Relaxed structures from a DFT study of these cases:
- MoF6 adsorbed on bare Cu(100)
- the reaction MoF6 → MoF5* + F* on bare Cu(100)

They can include metastable forms and reference structures, such as a clean host or a free molecule. Learned potentials proposed many of the starting structures, and made any amorphous part.

A slab (Cu64F6Mo), relaxed in r2SCAN+rVV10 with the first 32 atoms held:
71
Lattice="10.07 0 0 0 10.07 0 0 0 22.5" pbc="T T F"
Cu 1.259 1.259 6
Cu 3.776 1.259 6
Cu 6.294 1.259 6
Cu 8.811 1.259 6
Cu 1.259 3.776 6
Cu 3.776 3.776 6
Cu 6.294 3.776 6
Cu 8.811 3.776 6
Cu 1.259 6.294 6
Cu 3.776 6.294 6
Cu 6.294 6.294 6
Cu 8.811 6.294 6
Cu 1.259 8.811 6
Cu 3.776 8.811 6
Cu 6.294 8.811 6
Cu 8.811 8.811 6
Cu 0 0 7.78
Cu 2.518 0 7.78
Cu 5.035 0 7.78
Cu 7.552 0 7.78
Cu 0 2.518 7.78
Cu 2.518 2.518 7.78
Cu 5.035 2.518 7.78
Cu 7.552 2.518 7.78
Cu 0 5.035 7.78
Cu 2.518 5.035 7.78
Cu 5.035 5.035 7.78
Cu 7.552 5.035 7.78
Cu 0 7.552 7.78
Cu 2.518 7.552 7.78
Cu 5.035 7.552 7.78
Cu 7.552 7.552 7.78
Cu 1.264 1.266 9.579
Cu 3.776 1.271 9.579
Cu 6.288 1.266 9.579
Cu 8.811 1.253 9.568
Cu 1.278 3.779 9.593
Cu 3.776 3.786 9.62
Cu 6.275 3.779 9.593
Cu 8.811 3.772 9.559
Cu 1.267 6.286 9.579
Cu 3.776 6.272 9.6
Cu 6.285 6.287 9.579
Cu 8.811 6.3 9.565
Cu 1.25 8.809 9.564
Cu 3.776 8.811 9.558
Cu 6.302 8.81 9.564
Cu 8.811 8.815 9.577
Cu 0.002 0.003 11.307
Cu 7.55 0.003 11.308
Cu 2.478 2.483 11.342
Cu 5.074 2.483 11.341
Cu 7.569 2.518 11.302
Cu 10.053 2.518 11.301
Cu 7.582 5.032 11.295
Cu 10.041 5.033 11.294
Cu 0.002 7.551 11.301
Cu 2.519 7.579 11.295
Cu 5.033 7.581 11.294
Cu 7.551 7.551 11.301
Cu 2.515 10.047 11.29
Cu 5.038 10.048 11.291
Cu 2.474 5.071 11.374
Cu 5.078 5.071 11.373
F 3.774 2.608 13.163
F 2.487 4.862 13.435
F 5.072 4.885 13.427
Mo 3.788 3.988 14.578
F 5.166 3.081 15.392
F 2.448 3.09 15.47
F 3.777 5.408 15.751

A slab (Cu64F6Mo), relaxed in r2SCAN+rVV10 with the first 32 atoms held:
71
Lattice="10.07 0 0 0 10.07 0 0 0 22.5" pbc="T T F"
Cu 1.259 1.259 6
Cu 3.776 1.259 6
Cu 6.294 1.259 6
Cu 8.811 1.259 6
Cu 1.259 3.776 6
Cu 3.776 3.776 6
Cu 6.294 3.776 6
Cu 8.811 3.776 6
Cu 1.259 6.294 6
Cu 3.776 6.294 6
Cu 6.294 6.294 6
Cu 8.811 6.294 6
Cu 1.259 8.811 6
Cu 3.776 8.811 6
Cu 6.294 8.811 6
Cu 8.811 8.811 6
Cu 0 0 7.78
Cu 2.518 0 7.78
Cu 5.035 0 7.78
Cu 7.552 0 7.78
Cu 0 2.518 7.78
Cu 2.518 2.518 7.78
Cu 5.035 2.518 7.78
Cu 7.552 2.518 7.78
Cu 0 5.035 7.78
Cu 2.518 5.035 7.78
Cu 5.035 5.035 7.78
Cu 7.552 5.035 7.78
Cu 0 7.552 7.78
Cu 2.518 7.552 7.78
Cu 5.035 7.552 7.78
Cu 7.552 7.552 7.78
Cu 1.266 1.264 9.579
Cu 3.779 1.277 9.593
Cu 6.287 1.267 9.579
Cu 8.81 1.25 9.564
Cu 1.271 3.776 9.579
Cu 3.786 3.776 9.62
Cu 6.272 3.777 9.6
Cu 8.811 3.777 9.558
Cu 1.266 6.288 9.58
Cu 3.779 6.275 9.593
Cu 6.286 6.285 9.579
Cu 8.81 6.302 9.564
Cu 1.253 8.811 9.568
Cu 3.772 8.811 9.559
Cu 6.299 8.811 9.566
Cu 8.815 8.811 9.577
Cu 0.003 0.003 11.308
Cu 7.551 0.002 11.301
Cu 2.484 2.477 11.342
Cu 7.58 2.519 11.295
Cu 10.047 2.515 11.29
Cu 7.581 5.034 11.296
Cu 10.049 5.038 11.291
Cu 2.484 5.074 11.341
Cu 0.002 7.55 11.308
Cu 2.517 7.569 11.303
Cu 5.032 7.582 11.295
Cu 7.55 7.551 11.301
Cu 5.032 10.042 11.295
Cu 2.519 10.053 11.302
Cu 5.071 2.473 11.372
Cu 5.072 5.078 11.373
F 2.615 3.772 13.159
F 4.889 2.489 13.433
F 4.883 5.068 13.435
Mo 3.994 3.776 14.578
F 3.1 2.407 15.426
F 3.095 5.143 15.421
F 5.4 3.78 15.767

A slab (Cu64F6Mo), relaxed in r2SCAN+rVV10 with the first 32 atoms held:
71
Lattice="10.07 0 0 0 10.07 0 0 0 22.5" pbc="T T F"
Cu 1.259 1.259 6
Cu 3.776 1.259 6
Cu 6.294 1.259 6
Cu 8.811 1.259 6
Cu 1.259 3.776 6
Cu 3.776 3.776 6
Cu 6.294 3.776 6
Cu 8.811 3.776 6
Cu 1.259 6.294 6
Cu 3.776 6.294 6
Cu 6.294 6.294 6
Cu 8.811 6.294 6
Cu 1.259 8.811 6
Cu 3.776 8.811 6
Cu 6.294 8.811 6
Cu 8.811 8.811 6
Cu 0 0 7.78
Cu 2.518 0 7.78
Cu 5.035 0 7.78
Cu 7.552 0 7.78
Cu 0 2.518 7.78
Cu 2.518 2.518 7.78
Cu 5.035 2.518 7.78
Cu 7.552 2.518 7.78
Cu 0 5.035 7.78
Cu 2.518 5.035 7.78
Cu 5.035 5.035 7.78
Cu 7.552 5.035 7.78
Cu 0 7.552 7.78
Cu 2.518 7.552 7.78
Cu 5.035 7.552 7.78
Cu 7.552 7.552 7.78
Cu 1.26 1.258 9.565
Cu 3.774 1.257 9.566
Cu 6.305 1.269 9.587
Cu 8.799 1.269 9.586
Cu 1.248 3.788 9.586
Cu 3.787 3.787 9.587
Cu 6.286 3.768 9.572
Cu 8.819 3.769 9.576
Cu 1.248 6.282 9.586
Cu 3.787 6.282 9.587
Cu 6.286 6.301 9.576
Cu 8.82 6.302 9.571
Cu 1.261 8.813 9.566
Cu 3.775 8.812 9.565
Cu 6.305 8.801 9.586
Cu 8.8 8.801 9.586
Cu 7.553 5.035 11.222
Cu 0 0.002 11.302
Cu 2.517 0 11.301
Cu 7.553 0 11.308
Cu 0.027 2.491 11.296
Cu 2.515 2.518 11.303
Cu 5.006 2.488 11.293
Cu 2.518 5.035 11.308
Cu 0.028 7.582 11.292
Cu 2.519 7.552 11.303
Cu 5.008 7.579 11.297
Cu 5.035 10.068 11.303
Cu 7.557 2.507 11.382
Cu 0.011 5.031 11.382
Cu 5.024 5.039 11.382
Cu 7.548 7.564 11.381
F 7.429 3.184 13.37
F 5.706 4.907 13.366
F 9.399 5.152 13.364
F 7.675 6.876 13.368
Mo 7.552 5.031 13.984
F 8.421 4.169 15.37
F 6.686 5.895 15.369

A slab (Cu64F6Mo), relaxed in r2SCAN+rVV10 with the first 32 atoms held:
71
Lattice="10.07 0 0 0 10.07 0 0 0 22.5" pbc="T T F"
Cu 1.259 1.259 6
Cu 3.776 1.259 6
Cu 6.294 1.259 6
Cu 8.811 1.259 6
Cu 1.259 3.776 6
Cu 3.776 3.776 6
Cu 6.294 3.776 6
Cu 8.811 3.776 6
Cu 1.259 6.294 6
Cu 3.776 6.294 6
Cu 6.294 6.294 6
Cu 8.811 6.294 6
Cu 1.259 8.811 6
Cu 3.776 8.811 6
Cu 6.294 8.811 6
Cu 8.811 8.811 6
Cu 0 0 7.78
Cu 2.518 0 7.78
Cu 5.035 0 7.78
Cu 7.552 0 7.78
Cu 0 2.518 7.78
Cu 2.518 2.518 7.78
Cu 5.035 2.518 7.78
Cu 7.552 2.518 7.78
Cu 0 5.035 7.78
Cu 2.518 5.035 7.78
Cu 5.035 5.035 7.78
Cu 7.552 5.035 7.78
Cu 0 7.552 7.78
Cu 2.518 7.552 7.78
Cu 5.035 7.552 7.78
Cu 7.552 7.552 7.78
Cu 1.247 1.265 9.58
Cu 3.777 1.256 9.56
Cu 6.314 1.259 9.6
Cu 8.802 1.267 9.618
Cu 1.244 3.765 9.588
Cu 3.772 3.783 9.565
Cu 6.297 3.773 9.574
Cu 8.811 3.756 9.6
Cu 1.265 6.288 9.569
Cu 3.774 6.296 9.576
Cu 6.287 6.298 9.565
Cu 8.815 6.293 9.561
Cu 1.264 8.806 9.567
Cu 3.782 8.805 9.568
Cu 6.305 8.826 9.588
Cu 8.804 8.824 9.581
Cu 5.017 0.003 11.302
Cu 2.537 2.515 11.296
Cu 4.999 2.518 11.293
Cu 2.515 5.031 11.307
Cu 5.034 5.036 11.298
Cu 7.553 5.072 11.293
Cu 10.068 5.052 11.302
Cu 0.001 7.539 11.297
Cu 7.555 7.533 11.296
Cu 2.516 7.553 11.308
Cu 5.039 7.555 11.306
Cu 0.04 10.03 11.292
Cu 2.531 10.068 11.296
Cu 0.025 2.529 11.379
Cu 7.504 2.566 11.363
Cu 7.542 10.044 11.381
F 8.045 0.106 13.393
F 9.955 1.943 13.376
F 7.456 2.634 13.428
Mo 8.517 1.538 14.627
F 9.636 0.383 15.522
F 7.031 1.165 15.648
F 8.96 3.015 15.633

A slab (Cu64F6Mo), relaxed in r2SCAN+rVV10 with the first 32 atoms held:
71
Lattice="10.07 0 0 0 10.07 0 0 0 22.5" pbc="T T F"
Cu 1.259 1.259 6
Cu 3.776 1.259 6
Cu 6.294 1.259 6
Cu 8.811 1.259 6
Cu 1.259 3.776 6
Cu 3.776 3.776 6
Cu 6.294 3.776 6
Cu 8.811 3.776 6
Cu 1.259 6.294 6
Cu 3.776 6.294 6
Cu 6.294 6.294 6
Cu 8.811 6.294 6
Cu 1.259 8.811 6
Cu 3.776 8.811 6
Cu 6.294 8.811 6
Cu 8.811 8.811 6
Cu 0 0 7.78
Cu 2.518 0 7.78
Cu 5.035 0 7.78
Cu 7.552 0 7.78
Cu 0 2.518 7.78
Cu 2.518 2.518 7.78
Cu 5.035 2.518 7.78
Cu 7.552 2.518 7.78
Cu 0 5.035 7.78
Cu 2.518 5.035 7.78
Cu 5.035 5.035 7.78
Cu 7.552 5.035 7.78
Cu 0 7.552 7.78
Cu 2.518 7.552 7.78
Cu 5.035 7.552 7.78
Cu 7.552 7.552 7.78
Cu 1.259 1.253 9.568
Cu 3.782 1.266 9.579
Cu 6.294 1.271 9.579
Cu 8.806 1.266 9.58
Cu 1.259 3.772 9.559
Cu 3.795 3.779 9.593
Cu 6.294 3.786 9.62
Cu 8.792 3.779 9.593
Cu 1.259 6.3 9.566
Cu 3.785 6.287 9.579
Cu 6.294 6.272 9.6
Cu 8.803 6.286 9.579
Cu 1.259 8.815 9.577
Cu 3.768 8.81 9.564
Cu 6.294 8.81 9.558
Cu 8.82 8.81 9.564
Cu 2.52 0.003 11.308
Cu 10.068 0.003 11.307
Cu 0.017 2.518 11.302
Cu 2.501 2.518 11.302
Cu 4.995 2.483 11.341
Cu 7.592 2.484 11.342
Cu 0.029 5.033 11.295
Cu 2.488 5.032 11.295
Cu 2.519 7.551 11.301
Cu 5.037 7.581 11.295
Cu 7.551 7.58 11.295
Cu 10.068 7.551 11.301
Cu 5.032 10.048 11.291
Cu 7.555 10.047 11.291
Cu 4.992 5.071 11.373
Cu 7.596 5.072 11.373
F 6.298 2.611 13.155
F 5.004 4.894 13.428
F 7.582 4.872 13.437
Mo 6.285 3.989 14.576
F 4.9 3.087 15.384
F 7.637 3.09 15.447
F 6.296 5.391 15.773

A slab (Cu64F6Mo), relaxed in r2SCAN+rVV10 with the first 32 atoms held:
71
Lattice="10.07 0 0 0 10.07 0 0 0 22.5" pbc="T T F"
Cu 1.259 1.259 6
Cu 3.776 1.259 6
Cu 6.294 1.259 6
Cu 8.811 1.259 6
Cu 1.259 3.776 6
Cu 3.776 3.776 6
Cu 6.294 3.776 6
Cu 8.811 3.776 6
Cu 1.259 6.294 6
Cu 3.776 6.294 6
Cu 6.294 6.294 6
Cu 8.811 6.294 6
Cu 1.259 8.811 6
Cu 3.776 8.811 6
Cu 6.294 8.811 6
Cu 8.811 8.811 6
Cu 0 0 7.78
Cu 2.518 0 7.78
Cu 5.035 0 7.78
Cu 7.552 0 7.78
Cu 0 2.518 7.78
Cu 2.518 2.518 7.78
Cu 5.035 2.518 7.78
Cu 7.552 2.518 7.78
Cu 0 5.035 7.78
Cu 2.518 5.035 7.78
Cu 5.035 5.035 7.78
Cu 7.552 5.035 7.78
Cu 0 7.552 7.78
Cu 2.518 7.552 7.78
Cu 5.035 7.552 7.78
Cu 7.552 7.552 7.78
Cu 1.25 1.26 9.564
Cu 3.776 1.26 9.558
Cu 6.302 1.26 9.564
Cu 8.811 1.255 9.577
Cu 1.267 3.784 9.579
Cu 3.776 3.799 9.6
Cu 6.285 3.784 9.58
Cu 8.811 3.77 9.565
Cu 1.278 6.291 9.593
Cu 3.776 6.284 9.62
Cu 6.275 6.291 9.593
Cu 8.811 6.298 9.559
Cu 1.264 8.804 9.58
Cu 3.776 8.799 9.579
Cu 6.288 8.804 9.579
Cu 8.811 8.817 9.568
Cu 2.515 0.023 11.29
Cu 5.038 0.022 11.291
Cu 0.002 2.519 11.301
Cu 2.519 2.491 11.295
Cu 5.034 2.489 11.295
Cu 7.551 2.519 11.301
Cu 7.582 5.038 11.295
Cu 10.041 5.037 11.294
Cu 2.477 7.587 11.343
Cu 5.075 7.587 11.341
Cu 7.569 7.552 11.302
Cu 10.053 7.552 11.302
Cu 0.003 10.067 11.307
Cu 7.55 10.067 11.308
Cu 2.474 4.999 11.374
Cu 5.078 4.999 11.374
F 3.772 7.459 13.152
F 2.489 5.19 13.437
F 5.062 5.178 13.431
Mo 3.78 6.083 14.577
F 2.417 6.982 15.427
F 5.164 6.981 15.39
F 3.775 4.69 15.784

A slab (Cu64F6Mo, net moment 1.3 μB), relaxed in r2SCAN+rVV10 with the first 32 atoms held:
71
Lattice="10.07 0 0 0 10.07 0 0 0 22.5" pbc="T T F"
Cu 1.259 1.259 6
Cu 3.776 1.259 6
Cu 6.294 1.259 6
Cu 8.811 1.259 6
Cu 1.259 3.776 6
Cu 3.776 3.776 6
Cu 6.294 3.776 6
Cu 8.811 3.776 6
Cu 1.259 6.294 6
Cu 3.776 6.294 6
Cu 6.294 6.294 6
Cu 8.811 6.294 6
Cu 1.259 8.811 6
Cu 3.776 8.811 6
Cu 6.294 8.811 6
Cu 8.811 8.811 6
Cu 0 0 7.78
Cu 2.518 0 7.78
Cu 5.035 0 7.78
Cu 7.552 0 7.78
Cu 0 2.518 7.78
Cu 2.518 2.518 7.78
Cu 5.035 2.518 7.78
Cu 7.552 2.518 7.78
Cu 0 5.035 7.78
Cu 2.518 5.035 7.78
Cu 5.035 5.035 7.78
Cu 7.552 5.035 7.78
Cu 0 7.552 7.78
Cu 2.518 7.552 7.78
Cu 5.035 7.552 7.78
Cu 7.552 7.552 7.78
Cu 8.81 1.249 9.562
Cu 1.27 1.267 9.582
Cu 3.777 1.281 9.595
Cu 6.284 1.269 9.579
Cu 1.274 3.776 9.58
Cu 3.786 3.776 9.622
Cu 6.269 3.776 9.599
Cu 8.81 3.776 9.557
Cu 1.27 6.286 9.582
Cu 3.777 6.271 9.596
Cu 6.284 6.284 9.58
Cu 8.81 6.303 9.562
Cu 1.252 8.811 9.565
Cu 3.773 8.811 9.558
Cu 6.299 8.811 9.566
Cu 8.815 8.811 9.576
Cu 0.003 0.002 11.305
Cu 7.551 0.001 11.299
Cu 7.583 2.519 11.292
Cu 10.043 2.513 11.288
Cu 7.583 5.034 11.293
Cu 10.043 5.039 11.288
Cu 0.003 7.55 11.306
Cu 2.518 7.574 11.301
Cu 5.031 7.584 11.295
Cu 7.551 7.551 11.299
Cu 2.518 10.049 11.3
Cu 5.032 10.039 11.295
Cu 2.481 2.468 11.356
Cu 5.075 2.47 11.378
Cu 2.481 5.085 11.357
Cu 5.076 5.083 11.378
F 2.562 3.778 13.046
F 4.929 2.512 13.39
F 4.932 5.038 13.39
Mo 3.955 3.776 14.554
F 3.107 2.303 15.251
F 3.112 5.251 15.253
F 5.266 3.774 15.875

A slab (Cu64F6Mo, net moment 2.1 μB), relaxed in r2SCAN+rVV10 with the first 32 atoms held:
71
Lattice="10.07 0 0 0 10.07 0 0 0 22.5" pbc="T T F"
Cu 1.259 1.259 6
Cu 3.776 1.259 6
Cu 6.294 1.259 6
Cu 8.811 1.259 6
Cu 1.259 3.776 6
Cu 3.776 3.776 6
Cu 6.294 3.776 6
Cu 8.811 3.776 6
Cu 1.259 6.294 6
Cu 3.776 6.294 6
Cu 6.294 6.294 6
Cu 8.811 6.294 6
Cu 1.259 8.811 6
Cu 3.776 8.811 6
Cu 6.294 8.811 6
Cu 8.811 8.811 6
Cu 0 0 7.78
Cu 2.518 0 7.78
Cu 5.035 0 7.78
Cu 7.552 0 7.78
Cu 0 2.518 7.78
Cu 2.518 2.518 7.78
Cu 5.035 2.518 7.78
Cu 7.552 2.518 7.78
Cu 0 5.035 7.78
Cu 2.518 5.035 7.78
Cu 5.035 5.035 7.78
Cu 7.552 5.035 7.78
Cu 0 7.552 7.78
Cu 2.518 7.552 7.78
Cu 5.035 7.552 7.78
Cu 7.552 7.552 7.78
Cu 1.259 1.251 9.533
Cu 1.259 6.301 9.546
Cu 3.768 1.267 9.588
Cu 6.293 1.276 9.57
Cu 8.819 1.267 9.588
Cu 1.259 3.759 9.568
Cu 3.783 3.768 9.598
Cu 6.294 3.783 9.64
Cu 8.804 3.768 9.597
Cu 3.793 6.283 9.571
Cu 6.294 6.273 9.599
Cu 8.795 6.284 9.571
Cu 1.259 8.824 9.577
Cu 3.757 8.824 9.576
Cu 6.294 8.809 9.551
Cu 8.83 8.824 9.576
Cu 2.519 2.552 11.334
Cu 10.067 2.553 11.333
Cu 0.031 5.048 11.28
Cu 2.487 5.048 11.28
Cu 0.001 7.533 11.287
Cu 2.516 7.533 11.287
Cu 5.034 7.584 11.291
Cu 7.553 7.584 11.291
Cu 2.551 10.029 11.342
Cu 5.051 10.046 11.285
Cu 7.536 10.046 11.285
Cu 10.036 10.03 11.342
Cu 5.027 2.498 11.361
Cu 7.559 2.499 11.359
Cu 4.992 5.074 11.387
Cu 7.596 5.074 11.386
F 1.26 1.212 12.514
F 4.819 2.225 13.363
F 7.774 2.225 13.36
F 4.984 5.034 13.444
F 7.608 5.033 13.441
Mo 6.296 3.572 13.6
F 6.299 3.023 15.367
